Relaxed crystal structures

AgBiS2 (P3121), relaxed in r2SCAN+rVV10:
{"group": "P3_121", "cell": {"a": 4.066, "c": 18.962}, "sites": [["Ag", "3a", 0.3204, 0, "1/3"], ["Bi", "3b", 0.2825, 0, "5/6"], ["S", "6c", 0.1081, 0.4425, 0.4152]]}

BiAuS2 (P3121), relaxed in r2SCAN+rVV10:
{"group": "P3_121", "cell": {"a": 4.242, "c": 18.762}, "sites": [["Au", "3a", 0.447, 0, "1/3"], ["Bi", "3b", 0.1817, 0, "5/6"], ["S", "6c", 0.2279, 0.5593, 0.4204]]}

AgBiSe2 (Pnma), relaxed in r2SCAN+rVV10:
{"group": "Pnma", "cell": {"a": 7.189, "b": 4.235, "c": 13.83}, "sites": [["Ag", "4c", 0.897, 0.75, 0.2756], ["Bi", "4c", 0.2582, 0.25, 0.0021], ["Se", "4c", 0.5815, 0.25, 0.1236], ["Se", "4c", 0.0927, 0.75, 0.1195]]}

AgBiS2 (C2/c), relaxed in r2SCAN+rVV10:
{"group": "C2/c", "cell": {"a": 6.952, "b": 4.07, "c": 12.735, "beta": 98.39}, "sites": [["Ag", "4d", 0.25, 0.25, 0.5], ["Bi", "4e", 0, 0.7307, 0.25], ["S", "8f", 0.3689, 0.6834, 0.3786]]}

AgBiSe2 (Fd-3m), relaxed in r2SCAN:
{"group": "Fd-3m", "origin": 2, "cell": {"a": 11.682}, "sites": [["Ag", "16c", 0, 0, 0], ["Bi", "16d", 0.5, 0.5, 0.5], ["Se", "32e", 0.2467, 0.2467, 0.2467]]}

AgBiS2 (Pnma), relaxed in r2SCAN:
{"group": "Pnma", "cell": {"a": 6.356, "b": 4.035, "c": 15.757}, "sites": [["Ag", "4c", 0.7968, 0.75, 0.1691], ["Bi", "4c", 0.2629, 0.25, 0.0663], ["S", "4c", 0.6646, 0.25, 0.0791], ["S", "4c", 0.1981, 0.75, 0.1745]]}

AgBiS2 (P3m1), relaxed in r2SCAN:
{"group": "P3m1", "cell": {"a": 4.077, "c": 6.85}, "sites": [["Bi", "1a", 0, 0, 0], ["S", "1b", "1/3", "2/3", 0.2122], ["Ag", "1b", "1/3", "2/3", 0.5747], ["S", "1c", "2/3", "1/3", 0.7481]]}

AgBiS2 (P63mc), relaxed in r2SCAN:
{"group": "P6_3mc", "cell": {"a": 4.076, "c": 13.701}, "sites": [["Bi", "2b", "1/3", "2/3", 0], ["S", "2a", 0, 0, 0.1062], ["Ag", "2a", 0, 0, 0.2871], ["S", "2b", "1/3", "2/3", 0.374]]}
